Relaxed structures from a DFT study of N on O's site in a stack of amorphous Al2O3 between W(110) electrodes with 6.2 more O per nm²

They can include metastable forms and reference structures, such as a clean host or a free molecule. Learned potentials proposed many of the starting structures, and made any amorphous part.

A periodic cell (Al66NO112W80), relaxed in r2SCAN:
259
Lattice="10.3903 0 0 -0.9665 10.9352 0 0.2203 -0.4904 27.9733" pbc="T T T"
W 0.195 5.737 0.016
W 5.221 6.953 0.046
W 5.065 9.601 0.007
W 3.171 2.229 0.13
W 0.552 2.858 0.051
W 5.683 4.154 0.093
W 2.681 7.644 0.083
W 8.98 10.065 2.14
W 4.633 0.476 2.202
W 1.982 1.17 2.228
W 9.678 1.878 2.182
W 7.062 2.519 2.217
W 4.365 3.227 2.237
W 1.704 3.934 2.187
W 9.44 4.612 2.169
W 6.797 5.256 2.194
W 1.47 6.663 2.202
W 9.229 7.338 2.181
W 6.565 7.994 2.152
W 1.242 9.389 2.178
W 6.301 10.715 2.158
W 4.131 5.953 2.259
W 3.896 8.688 2.258
W 0.746 0.149 4.431
W 8.494 0.829 4.431
W 0.507 2.887 4.444
W 8.232 3.574 4.446
W 0.255 5.62 4.429
W 8 6.299 4.419
W 0.013 8.367 4.424
W 7.754 9.036 4.403
W 5.096 9.715 4.437
W 5.82 1.512 4.457
W 3.167 2.186 4.458
W 5.597 4.242 4.468
W 2.925 4.931 4.457
W 5.349 6.968 4.46
W 2.668 7.676 4.462
W 2.43 10.402 4.475
W 9.211 7.337 6.624
W 6.532 8.005 6.631
W 6.302 10.767 6.634
W 4.623 0.497 6.735
W 1.96 1.168 6.748
W 9.683 1.88 6.689
W 7.058 2.55 6.689
W 4.366 3.216 6.699
W 1.687 3.908 6.665
W 9.447 4.61 6.693
W 6.798 5.268 6.747
W 4.122 5.966 6.699
W 1.468 6.636 6.657
W 3.864 8.7 6.703
W 1.242 9.402 6.718
W 8.961 10.101 6.67
W 7.797 9.097 8.74
W 3.151 2.213 8.848
W 2.846 4.883 8.838
W -0.066 8.321 8.759
W 5.264 9.732 8.788
W 8.443 0.979 8.899
W 5.741 1.537 8.924
W 5.61 4.149 8.889
W 0.152 5.719 8.889
W 7.985 6.449 8.89
W 5.319 7.104 8.896
W 2.58 7.68 8.927
W 0.731 0.215 9.027
W 0.496 2.866 8.995
W 8.231 3.674 9.002
W 2.395 10.304 9.11
O 4.448 5.248 10.132
O 1.811 6.058 10.133
O 9.276 9.477 10.188
O 6.769 0.412 10.251
O 2.144 3.466 10.258
O -0.296 4.217 10.339
O 4.194 1.163 10.44
O 10.009 1.376 10.414
O 6.754 6.657 10.408
O 7.035 3.878 10.544
O 1.025 10.743 10.553
O 2.676 8.878 10.805
Al 4.375 8.337 11.023
Al 1.101 4.353 11.654
Al 6.902 -0.038 11.946
Al 4.284 5.3 11.876
Al 1.221 9.558 11.899
Al 8.77 9.612 11.907
O 8.613 -0.028 12.155
O 4.935 6.928 12.163
Al 6.862 6.886 12.216
O 8.282 7.993 12.178
O 5.317 9.281 12.191
Al 4.064 1.081 12.252
Al 9.757 1.551 12.295
Al 7.21 3.961 12.425
O 0.804 2.733 12.464
O 5.364 4.143 12.518
O 2.686 5.234 12.536
O 0.753 7.918 12.455
O 7.989 5.559 12.591
O 8.308 2.556 12.683
O 0.328 5.535 12.73
Al 9.469 6.744 12.793
O -0.289 10.289 12.822
O 5.738 0.866 12.935
O 2.398 10.49 12.887
O 3.498 2.503 13.169
Al 1.793 6.664 13.209
O 3.229 8.003 13.744
Al 5.017 8.233 13.705
Al 1.837 2.526 13.862
O 6.475 7.255 14.037
O 9.85 1.183 14.136
Al 4.916 3.404 14.152
O 6.776 3.689 14.294
Al 2.471 9.465 14.383
Al 8.375 2.156 14.484
O 9.314 7.302 14.514
Al 0.674 -0.122 14.661
Al 5.774 0.364 14.711
O 2.011 1.066 14.821
O 5.439 9.617 14.765
O 0.87 9.22 15.016
O 1.421 3.694 15.13
O 1.588 6.495 15.059
O 4.812 1.908 15.307
O 4.122 4.56 15.3
Al 7.715 7.346 15.283
O 7.164 1.249 15.413
O 8.95 3.495 15.512
O 3.306 10.512 15.486
Al 2.445 5.041 15.634
Al 0.295 7.645 15.595
Al 7.496 4.453 15.73
Al 3.316 0.969 16.006
O 7.392 8.71 16.332
O -0.822 10.61 16.349
Al 0.076 3.603 16.362
O 7.93 5.999 16.375
Al 5.656 9.167 16.524
Al 6.165 2.097 16.776
O 6.266 3.877 16.769
O 4.661 7.801 16.793
Al 4.587 4.347 17.231
O 0.171 5.172 17.194
O 9.799 7.84 17.153
Al 8.758 9.333 17.235
O 2.763 4.78 17.362
O 0.218 2.363 17.476
N 2.52 0.575 17.617
O 4.554 2.468 17.656
O 5.619 10.406 17.702
Al 0.54 0.753 17.892
O 7.347 1.857 18.036
Al 9.081 6.173 17.961
O 2.409 8.396 18.25
Al 4.069 7.267 18.322
O 5.111 5.673 18.37
Al 1.457 5.182 18.547
O 8.459 10.522 18.515
Al 1.992 10.039 18.597
O 8.238 4.646 18.726
Al 7.75 0.27 18.773
Al 3.608 1.546 18.761
O 7.801 7.006 19.128
Al 7.808 3.023 19.271
Al 6.626 5.421 19.308
O 0.155 6.393 19.3
O 2.719 6.305 19.411
Al 1.254 7.778 19.509
O 0.555 9.468 19.617
O 3.989 0.057 19.736
O 0.969 1.113 19.788
O 6.165 3.615 19.818
O 0.902 4.105 19.851
O 4.645 7.983 19.935
O 3.31 2.732 19.997
O 8.605 1.706 20.088
Al 1.565 2.617 20.426
O 7.188 -0.348 20.459
Al 0.953 -0.297 20.849
Al -0.202 5.248 20.849
Al 3.432 7.024 20.895
Al 7.847 7.175 20.901
Al 4.848 3.238 20.963
O 6.522 5.988 21.075
Al 5.498 9.094 21.065
O 1.892 7.906 21.194
Al 8.352 0.651 21.416
O 8.993 4.141 21.444
Al 4.011 0.107 21.512
O 9.466 6.869 21.542
O 3.926 4.665 21.717
O 9.826 -0.349 21.802
O 7.123 8.523 21.837
O 4.805 1.661 21.909
O 2.261 0.191 22.017
O 1.121 5.556 22.067
O 4.056 9.657 22.07
O 1.678 2.776 22.199
O 6.137 3.765 22.401
Al 5.426 5.558 22.446
O 4.347 7.086 22.403
Al 0.724 7.314 22.427
Al 7.905 3.489 22.543
Al 2.334 4.395 22.508
O 7.591 1.708 22.637
Al 8.463 9.147 23.073
O -0.116 8.683 23.211
Al 5.896 2.045 23.291
Al 1.544 1.337 23.416
Al 3.649 8.441 23.47
O 2.117 7.286 23.802
O 5.939 5.844 24.133
O 0.025 2.147 24.22
O 2.614 4.544 24.246
O 7.603 10.427 24.151
O 5.714 0.513 24.256
O 3.097 1.654 24.304
O 8.042 3.794 24.308
O 8.111 7.772 24.322
O 5.28 8.678 24.392
O 2.561 9.688 24.361
O 0.965 -0.064 24.488
O 5.298 3.129 24.679
O -0.083 5.339 24.67
Al 0.805 9.252 24.732
Al 5.961 10.299 24.815
Al 4.081 0.314 24.916
Al 9.718 3.623 24.926
Al 1.611 5.995 24.923
Al 6.467 7.368 24.889
Al 3.557 3.24 25.012
Al 9.775 0.565 25.096
Al 6.522 4.466 25.234
Al 9.2 6.698 25.32
O 0.332 7.635 25.603
O 7.735 5.785 25.898
O 8.68 1.562 26.185
O 6.888 -0.356 26.601
O 2.755 3.022 26.568
O 5.145 4.881 26.566
O 2.175 5.748 26.607
O 6.354 7.896 26.64
O 1.076 9.673 26.636
O 8.788 10.18 26.562
O 4.274 0.496 26.662
O 10.173 3.613 26.684
W 0.229 7.861 27.72
W 8.359 2.918 27.842
W 8.642 0.347 27.872
W 3.221 4.475 27.946
W 8.236 5.772 27.903
W 8.109 8.418 27.94
W 0.893 -0.235 27.969
W 5.957 1.002 27.958
W 2.666 9.771 27.969

A periodic cell (Al66NO112W80), relaxed in r2SCAN:
259
Lattice="10.3903 0 0 -0.9665 10.9352 0 0.2203 -0.4904 27.9733" pbc="T T T"
W 0.664 0.283 -0.001
W 0.191 5.764 0.005
W 5.215 6.984 0.04
W 5.06 9.633 0.004
W 3.162 2.263 0.121
W 0.546 2.89 0.054
W 5.676 4.181 0.091
W 2.678 7.669 0.075
W 6.562 8.016 2.147
W 8.978 10.088 2.14
W 4.628 0.504 2.202
W 1.979 1.199 2.227
W 9.675 1.905 2.182
W 7.057 2.545 2.218
W 4.363 3.255 2.233
W 1.701 3.96 2.186
W 9.438 4.636 2.168
W 6.796 5.281 2.189
W 1.467 6.686 2.196
W 9.228 7.361 2.174
W 1.24 9.414 2.173
W 6.294 10.741 2.155
W 4.127 5.976 2.256
W 3.892 8.715 2.254
W 0.746 0.169 4.429
W 8.489 0.853 4.433
W 0.509 2.909 4.448
W 8.232 3.594 4.445
W 0.258 5.636 4.43
W 8 6.315 4.415
W 0.014 8.383 4.419
W 7.756 9.058 4.396
W 5.097 9.733 4.433
W 5.818 1.537 4.459
W 3.166 2.21 4.463
W 5.596 4.261 4.476
W 2.931 4.95 4.465
W 5.35 6.987 4.45
W 2.667 7.693 4.458
W 2.424 10.428 4.466
W 9.223 7.346 6.617
W 6.545 8.028 6.614
W 6.303 10.79 6.634
W 4.625 0.513 6.73
W 1.96 1.183 6.745
W 9.677 1.895 6.687
W 7.057 2.577 6.712
W 4.376 3.241 6.724
W 1.697 3.924 6.689
W 9.459 4.619 6.697
W 6.816 5.286 6.736
W 4.138 5.971 6.718
W 1.482 6.643 6.659
W 3.866 8.724 6.67
W 1.248 9.411 6.714
W 8.964 10.111 6.659
W -0.056 8.305 8.739
W 7.813 9.1 8.737
W 3.142 2.199 8.841
W 5.368 7.177 8.808
W 5.259 9.737 8.778
W 8.451 0.967 8.905
W 5.747 1.561 8.928
W 2.889 4.9 8.893
W 0.165 5.714 8.903
W 7.987 6.434 8.867
W 2.614 7.632 8.924
W 0.712 0.213 9.009
W 0.471 2.848 8.992
W 8.242 3.676 9.035
W 5.63 4.164 8.983
W 2.41 10.284 9.068
O 6.769 0.418 10.245
O 2.077 3.406 10.25
O 1.812 6.044 10.179
O 9.306 9.452 10.183
O 4.315 4.766 10.348
O 6.653 6.432 10.344
O 10.009 1.327 10.444
O 10.072 4.184 10.355
O 2.01 -0.172 10.492
O 4.221 1.218 10.453
O 7.074 3.735 10.621
O 2.66 8.859 10.772
Al 4.354 8.266 10.981
Al 1.061 4.263 11.662
Al 1.177 9.577 11.82
Al 6.887 -0.106 11.914
Al 8.747 9.54 11.885
Al 4.288 5.179 12.01
O 4.911 6.852 12.123
O 8.235 7.909 12.082
O 8.581 -0.121 12.174
Al 4.1 1.074 12.245
Al 6.837 6.752 12.156
O 5.259 9.231 12.166
Al 9.816 1.371 12.379
O 0.819 2.66 12.546
Al 7.333 3.862 12.481
O 0.737 7.949 12.462
O 8.029 5.494 12.582
O 5.513 4.175 12.703
O 2.682 5.152 12.663
O 0.328 5.532 12.675
O 8.417 2.459 12.779
Al 9.444 6.714 12.75
O -0.328 10.338 12.755
O 2.354 10.495 12.818
O 5.769 0.817 12.949
O 3.591 2.488 13.22
Al 1.767 6.641 13.158
Al 5.007 8.155 13.645
O 3.203 7.948 13.68
Al 1.929 2.555 13.885
O 6.457 7.16 13.992
Al 5.039 3.383 14.245
Al 2.398 9.405 14.246
O 9.782 0.991 14.261
O 7.002 3.551 14.426
O 9.278 7.322 14.454
Al 8.383 2.05 14.607
Al 5.828 0.272 14.698
O 5.455 9.513 14.748
Al 0.653 -0.158 14.802
O 1.97 1.068 14.845
O 1.535 6.525 15.017
O 0.807 9.259 15.004
O 1.533 3.724 15.16
Al 7.694 7.243 15.249
O 4.841 1.842 15.34
O 4.219 4.615 15.287
O 3.309 10.424 15.298
O 7.143 1.134 15.55
Al 2.517 5.145 15.579
Al 0.242 7.654 15.555
Al 3.363 0.85 15.881
O 9.128 3.175 15.862
Al 7.726 4.282 15.911
O 8.063 5.91 16.337
O 7.328 8.607 16.307
Al 0.366 3.466 16.539
Al 5.571 8.985 16.465
O -0.77 10.587 16.642
O 4.573 7.637 16.741
Al 5.996 2.114 16.82
O 6.344 3.839 16.814
O 9.776 7.803 17.118
Al 4.667 4.533 17.155
O 0.215 5.046 17.308
O 2.833 5.104 17.317
Al 8.637 9.235 17.356
O 4.371 2.792 17.536
N 2.947 0.398 17.578
O 1.279 2.332 17.556
O 4.95 10.174 17.696
Al 1.108 0.377 18.044
Al 9.144 6.101 17.973
O 6.967 1.624 18.205
Al 2.998 2.107 18.277
O 5.242 5.728 18.347
O 2.492 8.461 18.282
Al 3.178 10.111 18.32
Al 4.064 7.159 18.354
O 7.726 10.071 18.526
Al 1.549 5.35 18.622
O 8.207 4.522 18.694
Al 7.226 -0.03 18.768
O 7.877 6.906 19.124
O 0.253 6.554 19.242
Al 7.635 2.925 19.251
Al 6.668 5.39 19.348
Al 1.068 8.179 19.33
O 0.107 9.67 19.332
O 2.887 6.262 19.514
O 0.931 1.147 19.744
O 6.075 3.623 19.821
O 4.208 -0.132 19.866
O 3.161 2.726 19.907
O 0.881 4.217 19.865
O 4.663 8.109 19.908
O 8.666 1.929 20.176
Al 1.439 2.678 20.442
O 7.031 -0.236 20.548
Al 0.897 -0.258 20.827
Al 4.702 3.165 20.866
Al -0.172 5.368 20.876
Al 7.829 7.221 20.883
Al 3.325 7.308 20.855
O 1.736 8.159 21.038
O 6.509 6.03 21.065
Al 5.454 9.145 21.149
Al 8.324 0.746 21.356
Al 3.986 0.105 21.517
O 9.476 6.993 21.484
O 9.084 4.319 21.632
O 9.772 -0.284 21.779
O 3.927 4.538 21.766
O 7.098 8.575 21.819
O 4.746 1.69 21.92
O 2.203 0.228 21.989
O 1.191 5.718 22.023
O 1.602 2.839 22.198
O 4.016 9.642 22.167
O 6.189 3.804 22.416
Al 5.375 5.537 22.393
O 4.236 7.081 22.355
Al 0.703 7.456 22.353
Al 2.313 4.461 22.479
O 7.593 1.737 22.649
Al 7.936 3.52 22.556
Al 8.429 9.208 23.06
O -0.152 8.763 23.205
Al 5.885 2.115 23.251
Al 1.506 1.376 23.406
Al 3.629 8.458 23.523
O 2.067 7.391 23.788
O 5.89 5.892 24.095
O -0.004 2.179 24.225
O 2.564 4.61 24.229
O 7.585 10.457 24.167
O 5.704 0.574 24.251
O 3.058 1.702 24.288
O 8.088 7.806 24.293
O 8.021 3.807 24.351
O 5.266 8.701 24.407
O 2.547 9.743 24.401
O 0.95 -0.019 24.503
O 5.256 3.178 24.663
O -0.109 5.38 24.656
Al 0.792 9.295 24.728
Al 5.934 10.342 24.806
Al 4.069 0.383 24.903
Al 9.706 3.666 24.918
Al 1.572 6.062 24.896
Al 6.455 7.387 24.883
Al 3.517 3.295 24.97
Al 9.753 0.601 25.094
Al 6.483 4.513 25.173
Al 9.171 6.731 25.284
O 0.301 7.67 25.592
O 7.696 5.837 25.88
O 8.673 1.588 26.21
O 6.873 -0.324 26.599
O 2.762 3.063 26.552
O 5.162 4.914 26.563
O 2.158 5.796 26.588
O 6.347 7.929 26.643
O 1.056 9.686 26.648
O 8.778 10.204 26.571
O 4.263 0.533 26.658
O 10.168 3.643 26.679
W 0.215 7.888 27.71
W 8.359 2.948 27.847
W 8.631 0.366 27.88
W 3.212 4.506 27.932
W 8.23 5.792 27.888
W 8.1 8.447 27.937
W 5.944 1.036 27.952
W 2.658 9.802 27.964

A periodic cell (Al66NO112W80), relaxed in r2SCAN:
259
Lattice="10.3903 0 0 -0.9665 10.9352 0 0.2203 -0.4904 27.9733" pbc="T T T"
W 0.564 2.901 0.029
W 5.244 6.991 0.019
W 3.184 2.273 0.116
W 5.706 4.192 0.066
W 2.712 7.677 0.057
W 9.459 4.642 2.15
W 6.585 8.024 2.127
W 8.998 10.098 2.124
W 6.316 10.748 2.141
W 4.649 0.512 2.194
W 1.999 1.21 2.216
W 9.694 1.913 2.168
W 7.077 2.553 2.203
W 4.388 3.265 2.22
W 1.721 3.968 2.171
W 6.819 5.287 2.168
W 4.149 5.981 2.24
W 1.489 6.691 2.177
W 9.252 7.368 2.152
W 3.912 8.722 2.24
W 1.26 9.422 2.158
W 0.762 0.176 4.419
W 8.501 0.863 4.423
W 5.834 1.547 4.45
W 0.523 2.915 4.438
W 8.247 3.599 4.432
W 0.274 5.639 4.412
W 8.016 6.318 4.394
W 5.368 6.99 4.427
W 2.684 7.699 4.438
W 0.03 8.386 4.398
W 7.772 9.064 4.376
W 5.115 9.74 4.418
W 3.181 2.219 4.454
W 5.611 4.265 4.464
W 2.949 4.953 4.453
W 2.441 10.439 4.452
W 1.497 6.641 6.639
W 9.23 7.343 6.592
W 6.551 8.035 6.597
W 3.887 8.724 6.637
W 8.965 10.113 6.633
W 6.304 10.798 6.629
W 4.637 0.519 6.723
W 1.967 1.195 6.739
W 9.679 1.899 6.682
W 7.062 2.586 6.723
W 4.393 3.246 6.732
W 1.706 3.928 6.683
W 9.472 4.617 6.684
W 6.828 5.294 6.71
W 4.151 5.974 6.701
W 1.259 9.412 6.689
W -0.054 8.288 8.699
W 7.803 9.097 8.711
W 3.155 2.218 8.849
W 7.988 6.405 8.833
W 5.369 7.184 8.791
W 5.255 9.753 8.788
W 8.445 0.94 8.914
W 2.906 4.899 8.892
W 0.172 5.711 8.893
W 2.63 7.623 8.895
W 0.679 0.207 8.956
W 5.767 1.58 8.968
W 0.46 2.85 8.986
W 8.244 3.676 9.032
W 5.647 4.221 8.994
W 2.427 10.254 8.964
O 9.323 9.397 10.139
O 1.832 6.063 10.157
O 6.757 0.405 10.291
O 2.052 3.4 10.253
O 6.613 6.333 10.3
O 2.079 -0.075 10.361
O 9.983 1.304 10.406
O 10.067 4.186 10.361
O 4.282 4.684 10.369
O 4.279 1.382 10.485
O 7.038 3.619 10.619
O 2.639 8.894 10.718
Al 4.318 8.255 10.999
Al 1.047 4.261 11.677
Al 1.182 9.738 11.744
Al 8.726 9.461 11.833
Al 6.839 -0.111 11.988
Al 4.234 5.127 12.027
Al 6.734 6.695 12.123
O 4.858 6.802 12.063
O 8.238 7.801 12.075
Al 4.092 1.137 12.248
O 5.197 9.217 12.206
O 7.57 10.701 12.192
Al 9.851 1.192 12.396
Al 7.241 3.712 12.491
O 0.341 5.701 12.535
O -0.369 10.475 12.452
O 0.747 2.648 12.562
O 7.891 5.373 12.59
O 5.439 4.091 12.71
O 2.631 5.152 12.698
O 8.384 2.326 12.804
Al 9.246 6.494 12.81
O 1.03 8.263 12.756
O 2.324 10.593 12.809
O 5.706 0.818 13.01
O 3.509 2.5 13.23
Al 1.8 6.71 13.195
Al 4.986 8.237 13.746
O 3.24 7.914 13.796
Al 1.862 2.463 13.886
O 6.388 7.134 13.967
Al 2.124 9.339 14.125
Al 4.972 3.275 14.267
O 9.756 0.862 14.35
O 6.902 3.459 14.435
O 9.236 7.111 14.47
Al 8.32 1.933 14.607
Al 5.545 0.21 14.784
O 5.453 9.586 14.815
O 1.929 1.073 14.983
O 1.475 3.704 15.116
O 1.49 6.516 15.052
O 0.554 9.288 15.112
Al 0.574 -0.088 15.235
Al 7.628 7.124 15.223
O 4.177 4.51 15.334
O 4.687 1.76 15.379
O 3.06 10.175 15.375
O 7.064 1.058 15.524
Al 2.474 5.098 15.556
Al 0.141 7.615 15.578
O 9.028 3.114 15.846
Al 7.571 4.148 15.947
O 7.435 8.564 16.147
O 7.92 5.794 16.349
Al 2.983 1.508 16.386
Al 0.279 3.408 16.471
Al 5.882 9.388 16.59
Al 6.003 1.782 16.858
O 6.232 3.592 16.893
O 4.51 8.343 17.029
O 9.414 10.555 16.962
Al 3.086 9.708 17.148
Al 4.583 4.351 17.209
O 9.709 7.717 17.167
O 5.615 -0.117 17.309
O 1.194 2.127 17.256
O 0.168 4.956 17.314
O 2.804 5.014 17.295
Al 8.449 9.09 17.522
O 4.146 2.533 17.568
N 2.882 0.202 17.718
Al 9.136 6.047 17.951
Al 1.091 0.483 18.111
O 5.235 5.835 18.093
O 2.293 8.329 18.073
O 6.869 9.82 18.123
Al 4.058 7.263 18.346
O 7.003 1.607 18.378
Al 1.582 5.309 18.59
O 8.139 4.579 18.737
Al 3.814 1.325 18.844
Al 6.598 -0.039 18.953
O 7.9 7.034 19.049
Al 6.592 5.498 19.23
O 0.277 6.471 19.241
Al 7.498 3.008 19.299
Al 0.982 8.17 19.268
O -0.095 9.579 19.445
O 2.962 6.251 19.47
O 5.906 3.749 19.699
O 4.822 0.244 19.79
O 0.853 1.175 19.788
O 1.024 4.159 19.853
O 4.647 8.173 19.879
O 3.355 2.505 20.075
Al 1.624 2.635 20.427
O 7.174 -0.357 20.645
O 8.339 2.274 20.627
Al 3.334 7.3 20.824
Al 0.912 -0.27 20.869
Al -0.046 5.366 20.86
Al 7.932 7.199 20.854
O 1.775 8.19 20.945
Al 4.844 3.211 21.034
O 6.546 6.063 20.965
Al 5.523 8.997 21.243
O 9.575 7.018 21.437
Al 4.171 0.175 21.483
Al 8.296 0.738 21.482
O 9.8 -0.227 21.82
O 2.351 0.23 21.849
O 9.258 4.425 21.776
O 3.993 4.597 21.814
O 7.202 8.502 21.85
O 4.864 1.705 22.048
O 1.336 5.774 21.951
O 4.054 9.673 22.127
O 1.684 2.853 22.197
Al 8.058 3.375 22.345
O 6.283 3.767 22.282
O 4.393 7.195 22.265
Al 0.778 7.492 22.306
Al 5.474 5.578 22.351
Al 2.368 4.483 22.497
O 7.659 1.638 22.876
Al 8.491 9.193 23.084
O -0.078 8.793 23.172
Al 1.557 1.435 23.418
Al 6 2.112 23.368
Al 3.679 8.498 23.509
O 2.173 7.389 23.719
O 5.968 5.911 24.037
O 0.038 2.203 24.206
O 2.605 4.637 24.238
O 7.641 10.424 24.185
O 5.735 0.566 24.322
O 3.105 1.727 24.298
O 8.043 3.809 24.258
O 8.174 7.815 24.312
O 5.329 8.71 24.369
O 2.585 9.753 24.391
O 0.998 0.008 24.455
O 5.311 3.232 24.634
O -0.056 5.405 24.632
Al 0.834 9.323 24.726
Al 9.715 3.706 24.847
Al 5.989 10.344 24.824
Al 4.092 0.391 24.914
Al 1.612 6.117 24.892
Al 6.53 7.389 24.873
Al 3.571 3.331 24.975
Al 9.79 0.624 25.074
Al 6.572 4.534 25.126
Al 9.246 6.744 25.314
O 0.418 7.663 25.55
O 7.737 5.85 25.851
O 8.69 1.586 26.188
O 2.799 3.075 26.543
O 5.219 4.934 26.529
O 6.913 -0.321 26.61
O 10.178 3.65 26.636
O 2.196 5.807 26.581
O 6.379 7.942 26.621
O 1.075 9.716 26.625
O 8.822 10.225 26.553
O 4.283 0.539 26.664
W 0.264 7.898 27.717
W 8.392 2.958 27.817
W 8.664 0.377 27.867
W 5.972 1.046 27.947
W 3.235 4.515 27.925
W 8.255 5.803 27.873
W 8.143 8.46 27.91
W 0.911 -0.19 27.959
W 0.432 5.271 27.951
W 5.308 9.145 27.967
W 2.684 9.81 27.951
